Relaxed structures from a DFT study of these cases:
- an O vacancy with added N near the interface of amorphous HfO2 on amorphous InGaZn4O7
- an O vacancy near the interface of amorphous HfO2 on amorphous InGaZn4O7

They can include metastable forms and reference structures, such as a clean host or a free molecule. Learned potentials proposed many of the starting structures, and made any amorphous part.

A periodic cell (Ga11Hf40In11NO156Zn44, charge +1), relaxed in r2SCAN:
263
Lattice="11 0 0 0 11 0 0 0 26.5684" pbc="T T T"
O 4.416 8.581 0.113
O 10.941 7.123 0.596
O 2.928 6.451 0.655
In 1.501 2.573 0.768
O 6.762 8.979 0.946
O 9.711 9.516 0.925
Zn 7.319 7.12 1.132
Zn 0.123 10.833 1.051
O 6.161 5.551 1.33
O 1.867 9.98 1.314
Zn 5.888 1.798 1.418
O 1.259 4.494 1.438
Zn 2.852 8.366 1.397
O 5.173 10.98 1.523
In 7.971 10.529 1.602
O 10.849 1.614 1.994
Zn 4.407 6.014 1.964
Zn 3.311 0.076 2.065
Zn 10.139 7.941 2.204
O 7.785 1.462 2.315
O 2.619 1.88 2.409
Zn 5.512 9.168 2.516
O 5.405 3.232 2.607
O 8.884 4.145 2.686
Zn 6.915 4.373 2.708
Ga 9.289 2.381 2.757
O 8.398 7.269 2.812
O 4.213 7.813 2.85
Zn 1.45 5.18 3.185
O 3.428 5.429 3.607
O 7.021 9.975 3.603
Zn 0.976 1.851 3.655
In 3.715 3.214 3.717
O 0.092 6.494 3.674
O 10.241 9.175 3.932
O 3.96 10.595 3.95
In 9.02 5.719 4.136
Zn 5.75 0.26 4.371
O 1.7 3.521 4.421
O 9.937 1.889 4.502
Zn 8.174 8.688 4.451
O 7.066 4.897 4.64
Ga 3.614 7.071 4.563
O 2.168 8.354 4.552
Zn 10.11 10.956 4.694
Ga 0.385 7.948 4.776
O 1.256 0.315 5.037
O 4.999 2.07 5.039
Ga 2.718 10.044 5.115
Zn 6.339 3.372 5.468
O 8.239 7.214 5.699
O 5.017 7.387 5.716
Zn 1.002 4.691 5.885
O 10.006 4.965 5.882
Zn 9.526 3.068 6.085
Zn 6.501 6.155 6.109
O 8.869 10.428 6.097
O 2.326 6.085 6.274
O 5.974 10.855 6.393
Ga 1.171 1.371 6.58
O 0.067 7.939 6.583
O 7.731 2.442 6.742
Zn 5.35 8.991 6.74
Zn 4.668 1.334 6.782
O 3.273 9.503 6.833
Ga 7.656 0.526 6.925
O 0.43 2.995 6.91
O 5.333 4.506 6.892
In 9.425 6.575 7.344
Zn 10.156 9.572 7.322
O 2.835 1.15 7.356
Zn 3.68 5.296 7.421
Zn 1.963 7.666 7.522
O 0.141 0.272 7.665
O 7.575 5.569 8.039
In 6.562 3.686 8.441
O 6.328 8.353 8.387
Ga 2.628 10.479 8.371
O 5.191 2.048 8.545
O 7.676 0.299 8.741
Zn 0.616 3.894 8.689
O 10.652 5.57 8.741
O 9.38 8.413 8.733
O 3.5 6.909 8.803
O 1.494 9.085 8.842
O 2.59 4.13 8.885
Zn 3.308 2.356 9.221
Ga 0.193 0.95 9.383
Zn 4.601 8.381 9.437
O 4.157 10.272 9.543
Zn 5.729 0.554 9.63
In 6.686 6.503 9.692
O 2.009 0.826 9.772
O 10.62 2.611 9.78
In 7.709 9.373 9.792
O 5.325 4.9 10.109
In 10.929 8.942 10.254
O 10.083 10.879 10.333
Zn 8.273 1.377 10.398
O 7.345 3.129 10.429
In 3.268 5.547 10.38
Ga 10.28 5.915 10.482
O 8.418 6.136 10.906
O 5.962 8.112 10.925
O 0.552 7.121 11.019
O 6.9 10.99 11.08
O 4.107 1.944 11.156
Zn 5.588 3.341 11.44
In 3.184 10.931 11.381
O 8.938 8.869 11.498
Zn 8.429 4.273 11.634
Zn 10.793 2.631 11.748
O 10.443 4.561 11.738
O 1.51 9.798 11.905
O 2.341 4.615 12.03
O 3.708 6.963 12.076
Zn 2.004 7.96 12.14
O 9.108 1.608 12.248
Zn 9.452 10.634 12.214
Zn 2.729 2.744 12.275
Zn 8.305 7.391 12.565
Ga 5.111 8.093 12.661
O 4.557 10.02 12.75
O 1.093 1.814 12.863
Zn 6.402 10.813 12.911
Zn 0.603 5.407 13.134
O 5.179 4.055 13.235
Zn 3.62 5.38 13.422
O 6.535 7.073 13.419
O 8.2 4.114 13.559
O 6.566 1.64 13.702
Zn 0.962 -0.001 13.765
Ga 8.325 2.285 13.817
O 1.364 7.149 13.756
O 9.553 6.631 13.891
O 10.183 10.013 13.882
Zn 6.549 5.15 14.009
O 3.26 2.272 14.147
Zn 10.679 8.147 14.278
O 7.083 9.608 14.274
O -0.001 4.189 14.637
O 4.466 8.159 14.62
Hf 5.072 2.379 14.843
Zn 4.165 10.21 14.818
O 2.222 9.88 14.884
Hf 1.495 2.852 15.027
N 2.868 4.898 15.121
O 9.242 1.478 15.152
Hf 9.365 5.212 15.367
Hf 2.503 7.794 15.394
Hf 8.681 10.386 15.36
Hf 6.527 7.834 15.521
O 0.929 1.033 15.597
O 7.321 5.918 15.67
O 4.833 0.66 15.942
O 2.206 5.869 16.054
O 0.582 8.189 16.073
O 8.454 8.378 16.082
O 5.258 3.762 16.19
O 8.225 3.755 16.223
O 7.496 0.518 16.556
O 10.133 10.131 16.676
Hf 1.229 10.37 16.831
O 2.087 3.159 16.88
O 5.214 6.529 16.893
O 5.861 9.102 16.951
O 9.889 6.084 17.096
Hf 8.799 2.075 17.226
Hf 3.473 4.707 17.246
O 2.897 8.766 17.151
Hf 10.056 8.099 17.436
Hf 6.71 4.719 17.479
Hf 5.872 0.082 17.718
O 10.331 3.542 17.928
O 1.962 0.673 18.077
Hf 4.468 7.909 18.179
O 10.203 1.081 18.337
O 7.362 2.909 18.39
Hf 0.97 2.323 18.515
O 5.027 4.344 18.611
O 3.121 6.316 18.602
O 0.331 9.383 18.615
O 7.786 5.892 18.781
O 8.756 8.671 18.93
O 7.54 0.322 19.027
O 4.756 9.859 18.96
O 5.082 1.482 19.161
O 2.475 3.829 19.154
Hf 9.732 5.115 19.186
O 0.322 6.818 19.376
Hf 9.402 10.627 19.588
O 5.659 7.421 19.83
Hf 4.247 3.206 20.119
Hf 1.885 5.626 20.187
Hf 7.713 7.609 20.288
Hf 7.322 2.022 20.406
O 8.795 3.66 20.405
O 0.195 4.423 20.442
Hf 1.068 8.735 20.367
O 0.763 1.86 20.471
O 2.439 10.257 20.604
Hf 4.388 10.949 20.565
O 9.097 1.166 20.876
O 9.073 6.364 21.002
O 2.665 7.53 20.955
O 10.914 10.299 21.046
O 5.958 3.439 21.116
O 3.414 1.635 21.241
O 3.505 4.847 21.346
O 8.398 9.513 21.305
O 6.216 0.5 21.397
Hf 10.246 2.802 21.515
Hf 4.726 7.352 21.692
Hf 1.639 0.674 21.893
O 4.775 9.421 21.875
O 0.018 7.976 22.084
O 6.77 7.946 22.161
O 1.291 5.799 22.392
O 5.77 5.871 22.641
Hf 6.67 9.996 22.647
O 7.728 2.461 22.697
O 1.498 3.02 22.774
Hf 10.058 6.093 22.758
Hf 9.977 9.842 22.859
O 10.831 1.049 22.957
Hf 6.47 4.031 23.039
O 10.222 4.031 23.137
O 1.581 9.707 23.079
Hf 2.739 4.429 23.204
O 3.708 7.402 23.442
Hf 1.678 7.647 23.389
O 4.549 3.428 23.613
O 8.2 5.431 23.591
O 8.315 10.77 23.616
O 9.002 8.017 23.691
O 2.401 0.925 23.839
Hf 7.082 7.075 24.128
O 5.721 0.608 24.245
Hf 0.459 2.375 24.495
O 6.17 8.924 24.499
Hf 7.732 1.447 24.611
O 0.044 6.745 24.579
O 2.46 5.688 24.799
O 10.725 9.729 24.828
Hf 4.076 1.819 24.858
Zn 9.098 4.071 24.907
O 7.119 3.484 25.026
O 9.518 2.073 25.11
Hf 1.838 10.369 25.076
O 5.621 6.072 25.269
O 2.135 8.355 25.283
O 2.355 3.005 25.388
Hf 3.923 7.107 25.488
O 10.969 4.106 25.699
Hf 9.878 8.113 25.693
O 3.677 10.996 25.811
O 8.169 7.104 25.94
O 0.842 0.927 26.066
Hf 5.58 10.161 26.065
O 7.267 0.397 26.331
Zn 5.88 4.362 26.308
O 4.97 2.623 26.442
Hf 1.07 5.674 26.353

A periodic cell (Ga11Hf40In11NO156Zn44, net moment 1 μB), relaxed in r2SCAN:
263
Lattice="11 0 0 0 11 0 0 0 26.5684" pbc="T T T"
O 4.417 8.604 0.109
O 10.963 7.124 0.564
O 2.962 6.468 0.652
In 1.484 2.549 0.824
O 6.777 8.971 0.926
O 9.721 9.501 0.897
Zn 0.133 10.816 1.039
Zn 7.338 7.111 1.117
O 6.173 5.551 1.314
O 1.89 9.988 1.295
Zn 2.874 8.372 1.415
Zn 5.894 1.805 1.451
O 1.294 4.499 1.463
O 5.189 10.983 1.512
In 7.988 10.515 1.6
O 10.847 1.598 2.003
Zn 4.418 5.995 1.971
Zn 3.326 0.072 2.083
Zn 10.148 7.92 2.186
O 7.786 1.455 2.297
O 2.619 1.861 2.45
Zn 5.532 9.153 2.509
O 5.369 3.258 2.584
O 8.874 4.137 2.679
Zn 6.9 4.37 2.711
Ga 9.284 2.375 2.766
O 8.403 7.262 2.794
O 4.233 7.803 2.85
Zn 1.447 5.178 3.221
O 3.431 5.423 3.61
O 7.03 9.968 3.59
Zn 0.969 1.84 3.686
In 3.711 3.212 3.75
O 0.082 6.496 3.655
O 10.245 9.169 3.911
O 3.966 10.57 3.95
In 9.011 5.714 4.133
Zn 5.753 0.236 4.386
O 1.689 3.52 4.434
O 9.932 1.877 4.504
O 2.168 8.341 4.531
Zn 8.184 8.692 4.463
O 7.055 4.886 4.638
Ga 3.618 7.06 4.57
Zn 10.112 10.942 4.697
Ga 0.383 7.942 4.768
O 1.249 0.295 5.045
O 5.008 2.054 5.035
Ga 2.716 10.027 5.115
Zn 6.347 3.359 5.488
O 8.237 7.201 5.685
O 5.023 7.375 5.713
Zn 0.999 4.681 5.912
O 10.003 4.952 5.872
Zn 9.523 3.057 6.098
Zn 6.495 6.136 6.126
O 8.858 10.39 6.081
O 2.328 6.072 6.279
O 5.968 10.84 6.396
Ga 1.161 1.352 6.594
O 0.064 7.925 6.573
O 7.733 2.416 6.742
Zn 4.666 1.331 6.787
Zn 5.34 8.973 6.754
O 3.264 9.476 6.829
Ga 7.658 0.5 6.921
O 0.423 2.981 6.921
O 5.313 4.476 6.899
In 9.415 6.559 7.339
Zn 10.152 9.552 7.324
O 2.829 1.125 7.353
Zn 3.669 5.28 7.456
Zn 1.955 7.645 7.531
O 0.107 0.265 7.667
O 7.562 5.554 8.021
In 6.556 3.662 8.447
O 6.313 8.331 8.389
Ga 2.631 10.456 8.37
O 5.175 2.023 8.565
O 7.677 0.265 8.738
Zn 0.606 3.862 8.709
O 10.64 5.54 8.729
O 9.376 8.392 8.732
O 3.474 6.886 8.822
O 1.478 9.076 8.84
O 2.571 4.114 8.933
Zn 3.301 2.34 9.241
Ga 0.189 0.917 9.393
Zn 4.592 8.348 9.452
O 4.162 10.249 9.532
Zn 5.751 0.508 9.6
In 6.668 6.476 9.691
O 2.008 0.801 9.775
O 10.611 2.577 9.803
In 7.694 9.336 9.8
O 5.304 4.876 10.122
In 10.915 8.913 10.256
Zn 8.271 1.352 10.4
O 7.33 3.097 10.442
In 3.252 5.535 10.425
O 10.082 10.861 10.362
Ga 10.266 5.884 10.467
O 8.409 6.109 10.903
O 5.954 8.098 10.938
O 0.544 7.084 11.017
O 6.903 10.973 11.089
O 4.058 1.951 11.207
Zn 5.558 3.317 11.434
In 3.212 10.905 11.369
O 8.945 8.841 11.5
Zn 8.413 4.243 11.627
O 10.42 4.522 11.726
Zn 10.754 2.587 11.769
O 1.516 9.775 11.901
O 2.283 4.625 12.12
O 3.705 6.949 12.101
Zn 2.006 7.928 12.137
Zn 9.403 10.602 12.233
O 9.079 1.572 12.286
Zn 2.648 2.735 12.275
Zn 8.307 7.366 12.551
Ga 5.104 8.085 12.684
O 4.562 10.02 12.759
O 1.048 1.732 12.904
Zn 6.396 10.819 12.929
Zn 0.508 5.446 13.123
O 5.145 4.063 13.236
O 6.557 7.083 13.424
Zn 3.55 5.306 13.476
O 8.187 4.091 13.562
O 6.518 1.66 13.721
Zn 1.009 10.798 13.672
Ga 8.287 2.263 13.843
O 1.326 7.166 13.753
Zn 6.541 5.158 13.946
O 9.577 6.588 13.86
O 10.169 9.982 13.905
O 3.135 2.492 14.21
Zn 10.663 8.121 14.317
O 7.132 9.635 14.285
O 10.968 4.122 14.598
O 4.536 8.189 14.649
Hf 4.994 2.419 14.826
O 2.237 9.811 14.888
Zn 4.174 10.162 14.853
Hf 1.264 2.608 14.987
O 9.274 1.511 15.18
Hf 9.345 5.181 15.34
N 3.282 5.695 15.354
Hf 2.511 7.677 15.424
Hf 8.714 10.375 15.389
Hf 6.55 7.838 15.529
O 0.842 0.85 15.601
O 7.326 5.89 15.608
O 4.771 0.704 15.93
O 1.911 5.776 15.999
O 5.191 3.824 16.137
O 0.566 8.187 16.111
O 8.478 8.352 16.077
O 8.222 3.753 16.259
O 7.468 0.556 16.504
O 2.068 3.155 16.746
O 10.102 10.102 16.778
Hf 1.244 10.261 16.847
O 5.847 9.18 16.928
O 5.484 6.628 17.041
O 9.863 6.045 17.063
Hf 3.385 4.721 17.21
O 2.914 8.756 17.156
Hf 8.746 2.062 17.257
Hf 6.677 4.78 17.439
Hf 10.072 8.034 17.474
Hf 5.848 0.116 17.672
O 10.356 3.561 18.026
O 1.947 0.645 18.066
Hf 4.505 7.955 18.187
O 10.194 1.104 18.351
O 7.3 2.918 18.375
Hf 0.969 2.298 18.5
O 3.118 6.315 18.503
O 4.955 4.336 18.553
O 0.356 9.342 18.656
O 7.783 5.877 18.763
O 8.74 8.676 18.915
O 7.545 0.342 18.958
O 4.767 9.895 18.972
O 5.094 1.509 19.173
O 2.343 3.856 19.17
Hf 9.674 5.127 19.19
O 0.276 6.763 19.276
Hf 9.391 10.61 19.557
O 5.659 7.448 19.847
Hf 4.23 3.261 20.095
Hf 1.861 5.687 20.15
Hf 7.269 2.02 20.345
Hf 7.697 7.673 20.312
O 8.723 3.652 20.385
Hf 1.104 8.82 20.412
O 0.699 1.997 20.5
O 2.433 10.335 20.604
Hf 4.394 10.991 20.569
O 9.03 1.133 20.845
O 0.003 4.658 20.758
O 2.711 7.576 20.794
O 9.02 6.399 20.976
O 5.933 3.428 21.113
O 10.904 10.362 21.052
O 3.389 1.688 21.199
O 3.566 4.942 21.249
O 8.389 9.525 21.279
O 6.211 0.523 21.403
Hf 10.087 2.751 21.559
Hf 4.728 7.387 21.694
Hf 1.628 0.755 21.882
O 4.751 9.458 21.893
O 0 7.97 22.049
O 6.749 7.994 22.173
O 1.419 5.883 22.365
Hf 10.227 5.904 22.524
O 5.796 5.888 22.624
O 7.857 2.535 22.66
Hf 6.647 10.042 22.701
O 1.699 3.135 22.887
Hf 9.951 9.872 22.868
O 10.854 1.138 22.952
Hf 6.554 4.068 22.996
O 1.59 9.726 23.039
O 10.313 3.934 23.214
Hf 2.909 4.57 23.17
O 3.641 7.331 23.402
Hf 1.608 7.695 23.435
O 8.304 5.479 23.487
O 4.635 3.464 23.627
O 8.326 10.884 23.554
O 2.407 0.948 23.819
O 8.902 8.246 23.769
Hf 7.146 7.088 24.107
O 5.755 0.604 24.22
Hf 0.527 2.446 24.504
O 0.001 6.734 24.487
O 6.129 8.911 24.501
Hf 7.772 1.493 24.652
O 2.485 5.665 24.843
O 10.771 9.729 24.8
Hf 4.094 1.861 24.861
Zn 9.148 4.134 24.917
O 7.192 3.558 24.985
O 9.555 2.093 25.125
Hf 1.859 10.408 25.07
O 5.638 6.101 25.244
O 2.148 8.379 25.284
O 2.412 2.942 25.527
Hf 3.94 7.131 25.476
O 0.002 4.111 25.739
Hf 9.88 8.115 25.656
O 3.703 0.023 25.784
O 8.205 7.039 25.926
O 0.837 0.917 26.057
Hf 5.595 10.173 26.063
O 7.32 0.369 26.305
Zn 5.925 4.391 26.279
O 5.111 2.602 26.393
Hf 1.105 5.666 26.389

A periodic cell (Ga11Hf40In11NO156Zn44, charge +3, net moment 2 μB), relaxed in HSE06:
263
Lattice="11 0 0 0 11 0 0 0 26.5684" pbc="T T T"
O 4.416 8.566 0.077
O 2.926 6.42 0.619
O 10.933 7.111 0.597
In 1.509 2.576 0.765
O 6.753 8.966 0.942
O 9.701 9.509 0.938
Zn 7.311 7.101 1.131
Zn 0.11 10.835 1.058
O 1.877 9.984 1.197
O 6.145 5.54 1.319
Zn 2.843 8.353 1.344
Zn 5.881 1.776 1.411
O 1.246 4.484 1.414
O 5.155 10.962 1.511
In 7.953 10.508 1.597
Zn 4.389 5.998 1.948
O 10.854 1.61 1.985
Zn 3.292 0.068 2.057
Zn 10.132 7.912 2.212
O 7.79 1.429 2.294
O 2.612 1.873 2.392
Zn 5.496 9.16 2.503
O 5.394 3.21 2.597
Ga 9.284 2.36 2.73
O 8.877 4.119 2.665
Zn 6.906 4.354 2.685
O 8.394 7.225 2.81
O 4.18 7.811 2.809
Zn 1.445 5.157 3.168
O 3.422 5.415 3.591
O 7.005 9.944 3.6
Zn 0.963 1.843 3.656
In 3.71 3.192 3.697
O 0.078 6.458 3.687
O 10.226 9.138 3.943
O 3.926 10.57 3.948
In 9.024 5.669 4.119
Zn 5.719 0.219 4.378
O 1.708 3.503 4.404
Zn 8.16 8.618 4.396
O 9.922 1.864 4.47
Ga 3.594 7.076 4.506
O 2.14 8.334 4.541
O 7.074 4.859 4.611
Zn 10.086 10.933 4.675
Ga 0.366 7.909 4.786
O 1.24 0.295 5.039
O 4.978 2.06 5.034
Ga 2.687 10.018 5.112
Zn 6.337 3.345 5.453
O 8.228 7.171 5.694
O 4.983 7.37 5.677
Zn 0.978 4.637 5.868
O 9.987 4.923 5.877
Zn 6.484 6.145 6.02
Zn 9.507 3.019 6.057
O 8.882 10.462 6.117
O 2.277 6.053 6.248
O 5.954 10.828 6.4
Ga 1.168 1.312 6.596
O 0.046 7.912 6.591
O 7.71 2.412 6.748
Zn 5.32 8.954 6.739
Zn 4.651 1.317 6.771
O 3.215 9.461 6.835
Ga 7.63 0.504 6.929
O 0.391 2.919 6.895
O 5.38 4.517 6.877
Zn 3.694 5.282 7.277
In 9.415 6.518 7.324
Zn 10.11 9.537 7.302
O 2.833 1.101 7.368
Zn 1.95 7.641 7.499
O 0.241 0.156 7.718
O 7.63 5.504 8.098
In 6.586 3.659 8.414
O 6.311 8.303 8.382
Ga 2.587 10.425 8.383
O 5.2 2.041 8.54
O 7.67 0.248 8.741
Zn 0.586 3.846 8.655
O 10.679 5.563 8.741
O 3.522 6.877 8.729
O 9.338 8.379 8.726
O 2.577 4.051 8.762
O 1.536 8.992 8.944
Zn 3.302 2.299 9.181
Ga 0.226 0.898 9.41
Zn 4.597 8.336 9.44
O 4.162 10.232 9.53
Zn 5.737 0.509 9.573
In 6.694 6.465 9.676
O 2.035 0.784 9.8
O 10.642 2.556 9.788
In 7.665 9.333 9.794
O 5.33 4.88 10.117
In 3.261 5.462 10.18
In 10.857 8.884 10.193
Zn 8.263 1.339 10.396
O 7.349 3.096 10.417
O 10.124 10.837 10.367
Ga 10.258 5.883 10.463
O 8.409 6.103 10.92
O 6.001 8.086 10.911
O 0.431 7.135 11.119
O 6.889 10.979 11.071
O 4.101 1.907 11.191
Zn 5.588 3.267 11.392
In 3.252 10.889 11.364
O 8.905 8.853 11.486
Zn 8.425 4.236 11.617
O 10.447 4.541 11.727
Zn 10.756 2.606 11.751
O 2.438 4.585 11.855
O 3.724 7.059 11.999
O 1.601 9.835 12.02
Zn 1.966 7.939 12.122
Zn 9.431 10.594 12.213
O 9.079 1.576 12.271
Zn 2.695 2.721 12.262
Zn 8.316 7.364 12.549
Ga 5.143 8.136 12.64
O 4.607 10.021 12.779
O 1.059 1.838 12.919
Zn 3.851 5.364 12.949
Zn 6.423 10.866 12.911
O 5.249 4.075 13.226
Zn 0.338 5.562 13.171
O 6.538 7.106 13.438
O 8.234 4.103 13.558
O 6.522 1.683 13.738
Zn 0.985 10.912 13.693
Ga 8.295 2.277 13.829
O 1.374 7.191 13.809
O 9.586 6.59 13.908
O 10.176 10.003 13.895
Zn 6.633 5.174 13.992
O 3.202 2.391 14.197
Zn 10.643 8.152 14.34
O 7.091 9.659 14.302
O 2.743 5.022 14.648
O -0.001 4.209 14.662
O 4.48 8.165 14.653
Hf 5.021 2.446 14.871
O 2.3 9.972 14.948
Zn 4.315 10.23 14.862
Hf 1.327 2.695 14.994
O 9.226 1.512 15.181
Hf 9.348 5.172 15.439
Hf 2.495 8.02 15.377
Hf 8.694 10.417 15.379
Hf 6.545 7.859 15.534
O 0.832 0.951 15.599
N 2.825 5.761 15.616
O 7.352 5.938 15.662
O 4.835 0.751 15.981
O 0.596 8.173 16.117
O 8.465 8.395 16.084
O 8.141 3.751 16.242
O 5.108 3.899 16.181
O 7.491 0.525 16.57
O 2.038 3.341 16.747
O 10.133 10.121 16.707
O 5.808 9.166 16.913
Hf 1.212 10.409 16.934
O 5.376 6.58 17.01
O 9.899 6.104 17.12
O 2.889 8.786 17.21
Hf 8.752 2.08 17.288
Hf 3.508 4.637 17.493
Hf 6.704 4.775 17.498
Hf 10.037 8.126 17.466
Hf 5.882 0.139 17.752
O 10.288 3.56 17.863
O 1.96 0.8 18.043
Hf 4.519 7.965 18.189
O 10.213 1.105 18.351
O 7.332 2.949 18.424
Hf 0.923 2.405 18.547
O 3.069 6.301 18.514
O 0.328 9.405 18.649
O 5.052 4.316 18.695
O 7.796 5.9 18.783
O 8.741 8.698 18.941
O 7.581 0.406 19.024
O 4.828 9.871 18.986
O 2.536 3.783 19.147
O 5.048 1.482 19.188
Hf 9.723 5.125 19.204
O 0.338 6.83 19.426
Hf 9.415 10.649 19.631
O 5.661 7.435 19.842
Hf 4.256 3.155 20.24
Hf 1.881 5.628 20.223
O 0.269 4.339 20.307
Hf 7.72 7.632 20.317
O 8.85 3.658 20.4
Hf 1.078 8.722 20.396
O 0.792 1.822 20.462
Hf 7.354 2.052 20.462
O 2.452 10.248 20.601
Hf 4.398 10.939 20.594
O 9.125 1.182 20.911
O 2.7 7.513 20.902
O 9.096 6.369 20.982
O 5.977 3.46 21.14
O 10.929 10.292 21.071
O 3.435 1.604 21.325
O 8.41 9.524 21.306
O 6.233 0.501 21.387
O 3.457 4.788 21.364
Hf 10.306 2.8 21.531
Hf 4.737 7.384 21.717
Hf 1.636 0.636 21.924
O 4.785 9.439 21.904
O 0.028 7.987 22.108
O 6.781 7.963 22.167
O 1.274 5.797 22.357
O 5.758 5.889 22.627
O 7.697 2.473 22.703
Hf 6.678 10.018 22.669
O 1.425 3.001 22.754
Hf 10.019 6.133 22.786
Hf 9.984 9.851 22.886
O 10.825 1.029 22.956
Hf 6.463 4.059 23.072
O 10.187 4.094 23.077
O 1.611 9.695 23.105
Hf 2.688 4.392 23.232
O 3.69 7.423 23.439
Hf 1.661 7.633 23.425
O 4.526 3.436 23.6
O 8.174 5.45 23.591
O 8.321 10.777 23.625
O 9.003 8.025 23.701
O 2.351 0.932 23.876
O 5.734 0.606 24.221
Hf 7.08 7.093 24.151
Hf 0.469 2.322 24.516
O 6.176 8.932 24.491
Hf 7.721 1.452 24.621
O 0.027 6.742 24.588
Hf 4.078 1.813 24.842
O 2.428 5.711 24.76
O 10.737 9.725 24.843
Zn 9.115 4.059 24.881
O 7.13 3.487 25.028
O 9.521 2.071 25.088
Hf 1.855 10.349 25.128
O 5.618 6.057 25.246
O 2.117 8.326 25.306
O 2.368 3.029 25.355
Hf 3.921 7.088 25.473
O 10.987 4.092 25.655
Hf 9.876 8.119 25.716
O 3.7 10.991 25.779
O 8.169 7.111 25.941
O 0.856 0.938 26.082
Hf 5.585 10.152 26.067
O 7.265 0.386 26.325
Zn 5.879 4.35 26.309
Hf 1.059 5.667 26.34
O 4.978 2.602 26.415
